Relaxed structures from a DFT study of one H2 molecule on free-standing graphene with a divacancy

They can include metastable forms, forms that only their symmetry keeps from distorting, and reference structures, such as a clean host or a free molecule. Many lattices were held, and may come from another functional. Learned potentials proposed many of the starting structures, and made any amorphous part.

A sheet (70 C and 2 H atoms), relaxed in r2SCAN+rVV10:
72
Lattice="14.7365 0 0 -7.3683 12.7622 0 0 0 14" pbc="T T F"
C 1.773 0.019 5.568
C 4.297 0.303 5.569
C 6.752 0.35 5.569
C 9.197 0.388 5.569
C 11.641 0.453 5.569
C -0.867 1.544 5.568
C 1.693 1.476 5.568
C 4.239 1.712 5.569
C 6.707 1.774 5.569
C 9.143 1.803 5.569
C 11.542 1.847 5.569
C 0.434 2.203 5.568
C 2.957 2.323 5.569
C 5.468 2.466 5.569
C 7.921 2.505 5.569
C 10.349 2.536 5.569
C 12.799 2.459 5.569
C 0.536 3.721 5.569
C 3.002 3.788 5.569
C -1.884 3.871 5.569
C 5.479 3.89 5.569
C 7.931 3.932 5.569
C 10.381 3.947 5.569
C -0.634 4.526 5.569
C 1.781 4.493 5.569
C 4.242 4.571 5.568
C 6.71 4.637 5.568
C 11.634 4.608 5.569
C 9.162 4.655 5.569
C -3.071 6.021 5.569
C -0.596 5.967 5.569
C 1.84 5.958 5.568
C 4.294 6.032 5.568
C 6.741 6.076 5.568
C 9.188 6.072 5.569
C -1.815 6.694 5.569
C 0.632 6.689 5.569
C 3.079 6.734 5.568
C 10.444 6.744 5.569
C 5.533 6.807 5.568
C 7.969 6.798 5.569
C -1.789 8.111 5.569
C 0.663 8.128 5.568
C -4.261 8.158 5.569
C 3.131 8.194 5.568
C 8.007 8.24 5.569
C 5.592 8.273 5.568
C -3.008 8.818 5.569
C -0.558 8.833 5.569
C 1.894 8.875 5.568
C 9.257 8.894 5.569
C 4.371 8.978 5.568
C 6.838 9.044 5.568
C -2.976 10.229 5.569
C -5.426 10.306 5.568
C -0.548 10.261 5.569
C 1.905 10.299 5.569
C 4.416 10.442 5.569
C 6.939 10.562 5.568
C -4.169 10.918 5.568
C -1.77 10.962 5.569
C 0.666 10.992 5.569
C 3.134 11.053 5.569
C 8.24 11.222 5.568
C 5.68 11.289 5.568
C -4.268 12.312 5.568
C -1.824 12.378 5.569
C 0.621 12.416 5.569
C 3.076 12.462 5.569
C 5.6 12.746 5.569
H 14.346 0.047 8.289
H -7.046 12.647 8.432

A sheet (70 C and 2 H atoms), relaxed in r2SCAN+rVV10:
72
Lattice="14.7365 0 0 -7.3683 12.7622 0 0 0 14" pbc="T T F"
H 14.088 0.836 6.156
C -0.656 1.847 6.533
C 0.571 2.443 6.762
C 12.87 2.496 6.808
C 1.781 0.161 6.95
C 1.755 1.613 6.864
C 3.012 2.391 6.927
C -1.856 3.909 6.922
C 0.605 3.871 6.915
C -0.615 4.595 6.924
C 4.285 0.328 6.966
C 6.747 0.349 6.985
C 9.198 0.361 7.015
C 4.268 1.739 6.96
C 6.737 1.769 6.991
C 9.192 1.778 7.022
C 11.645 1.785 7
C 5.503 2.47 6.979
C 7.965 2.485 7.005
C 10.425 2.489 7
C 3.042 3.842 6.95
C 5.511 3.889 6.986
C 7.967 3.909 7
C 10.425 3.913 6.978
C 1.832 4.581 6.966
C 4.276 4.584 6.978
C 6.742 4.616 7.001
C 9.198 4.622 6.995
C 11.655 4.616 6.985
C -3.072 6.032 7.005
C -0.605 6.015 6.972
C 1.849 6.006 6.99
C 4.301 6.025 7.001
C 6.756 6.045 7.016
C 9.204 6.043 7.01
C -1.832 6.725 6.997
C 0.624 6.721 6.989
C 3.079 6.731 7.001
C 10.439 6.745 7.015
C 5.537 6.767 7.024
C 7.98 6.762 7.022
C -1.822 8.139 7.005
C 0.631 8.144 7.001
C -4.285 8.163 7.022
C 3.091 8.158 7.012
C 7.996 8.197 7.042
C -3.046 8.844 7.012
C -0.593 8.851 7.001
C 1.859 8.861 7.013
C 4.317 8.885 7.036
C 9.227 8.887 7.036
C -5.487 10.312 7.026
C -3.031 10.258 7.001
C -0.591 10.271 6.997
C 1.857 10.278 7.029
C -4.234 10.953 7.001
C -1.813 10.978 6.989
C 0.628 10.986 7.005
C -4.305 12.358 6.975
C -1.843 12.392 6.979
C 0.608 12.407 6.995
C 5.562 8.207 7.052
C 6.804 8.958 7.075
C 4.319 10.303 7.087
C 6.849 10.436 7.137
C 3.081 10.998 7.077
C 8.12 11.139 7.051
C 3.055 12.415 7.078
C 11.642 0.369 7.192
C 5.538 11.047 7.24
C 5.441 12.407 7.468
H 13.688 0.144 7.844

A sheet (70 C and 2 H atoms), relaxed in r2SCAN+rVV10:
72
Lattice="14.7365 0 0 -7.3683 12.7622 0 0 0 14" pbc="T T F"
C 1.771 0.017 5.588
C 4.295 0.301 5.591
C 6.75 0.348 5.592
C 9.195 0.385 5.592
C 11.639 0.45 5.591
C -0.869 1.542 5.589
C 1.691 1.474 5.588
C 4.237 1.71 5.59
C 6.705 1.771 5.592
C 9.141 1.801 5.592
C 11.54 1.845 5.592
C 0.433 2.201 5.589
C 2.955 2.321 5.589
C 5.466 2.464 5.591
C 7.919 2.502 5.592
C 10.347 2.534 5.592
C 12.797 2.457 5.591
C 0.534 3.719 5.59
C 3.001 3.785 5.589
C -1.886 3.869 5.591
C 5.478 3.888 5.59
C 7.929 3.93 5.592
C 10.379 3.945 5.592
C -0.636 4.524 5.591
C 1.779 4.49 5.59
C 4.24 4.569 5.59
C 6.708 4.635 5.591
C 11.632 4.606 5.592
C 9.16 4.652 5.592
C -3.073 6.019 5.592
C -0.598 5.965 5.591
C 1.838 5.956 5.59
C 4.292 6.029 5.589
C 6.74 6.074 5.59
C 9.186 6.069 5.592
C -1.817 6.692 5.592
C 0.63 6.687 5.591
C 3.077 6.731 5.589
C 10.442 6.742 5.592
C 5.531 6.805 5.59
C 7.967 6.796 5.591
C -1.791 8.108 5.592
C 0.661 8.126 5.591
C -4.263 8.155 5.592
C 3.129 8.191 5.59
C 8.005 8.237 5.59
C 5.59 8.27 5.589
C -3.01 8.816 5.592
C -0.56 8.831 5.592
C 1.892 8.873 5.591
C 9.255 8.892 5.591
C 4.369 8.975 5.589
C 6.836 9.042 5.589
C -2.978 10.227 5.591
C -5.428 10.304 5.59
C -0.55 10.258 5.592
C 1.903 10.297 5.591
C 4.414 10.44 5.59
C 6.937 10.56 5.588
C -4.171 10.916 5.59
C -1.771 10.96 5.592
C 0.664 10.989 5.592
C 3.132 11.051 5.591
C 8.238 11.219 5.588
C 5.678 11.286 5.588
C -4.269 12.31 5.59
C -1.826 12.375 5.591
C 0.619 12.413 5.592
C 3.074 12.46 5.591
C 5.598 12.743 5.589
H 14.378 0.152 8.304
H -7.077 12.568 8.412

A sheet (70 C and 2 H atoms), relaxed in r2SCAN+rVV10:
72
Lattice="14.7365 0 0 -7.3683 12.7622 0 0 0 14" pbc="T T F"
H 14.382 0.158 5.565
H -7.059 12.588 5.621
C 1.772 0.018 8.432
C 4.296 0.301 8.432
C 6.751 0.348 8.434
C 9.197 0.386 8.434
C 11.64 0.451 8.434
C -0.868 1.542 8.434
C 1.692 1.474 8.433
C 4.238 1.71 8.433
C 6.706 1.772 8.434
C 9.142 1.801 8.434
C 11.542 1.845 8.434
C 0.434 2.201 8.434
C 2.956 2.321 8.433
C 5.468 2.464 8.434
C 7.92 2.502 8.434
C 10.349 2.534 8.434
C 12.799 2.457 8.434
C 0.535 3.719 8.434
C 3.002 3.786 8.434
C -1.884 3.869 8.434
C 5.479 3.888 8.434
C 7.93 3.93 8.434
C 10.381 3.945 8.434
C -0.635 4.524 8.434
C 1.781 4.491 8.435
C 4.241 4.569 8.434
C 6.709 4.635 8.434
C 11.633 4.606 8.434
C 9.162 4.653 8.434
C -3.071 6.019 8.434
C -0.597 5.965 8.435
C 1.84 5.956 8.435
C 4.294 6.03 8.435
C 6.741 6.074 8.434
C 9.187 6.07 8.434
C -1.815 6.692 8.434
C 0.631 6.687 8.435
C 3.078 6.732 8.435
C 10.443 6.743 8.433
C 5.532 6.805 8.434
C 7.969 6.796 8.433
C -1.79 8.109 8.434
C 0.663 8.126 8.435
C -4.261 8.156 8.432
C 3.131 8.192 8.435
C 8.007 8.238 8.432
C 5.591 8.271 8.434
C -3.009 8.816 8.433
C -0.558 8.831 8.435
C 1.893 8.873 8.435
C 9.256 8.892 8.432
C 4.37 8.976 8.435
C 6.837 9.043 8.433
C -2.977 10.228 8.432
C -5.427 10.304 8.431
C -0.549 10.259 8.434
C 1.904 10.297 8.435
C 4.416 10.44 8.434
C 6.938 10.56 8.433
C -4.17 10.916 8.431
C -1.77 10.961 8.433
C 0.666 10.99 8.434
C 3.134 11.051 8.434
C 8.24 11.22 8.432
C 5.679 11.287 8.434
C -4.268 12.311 8.431
C -1.825 12.376 8.433
C 0.621 12.414 8.434
C 3.076 12.46 8.434
C 5.599 12.744 8.434
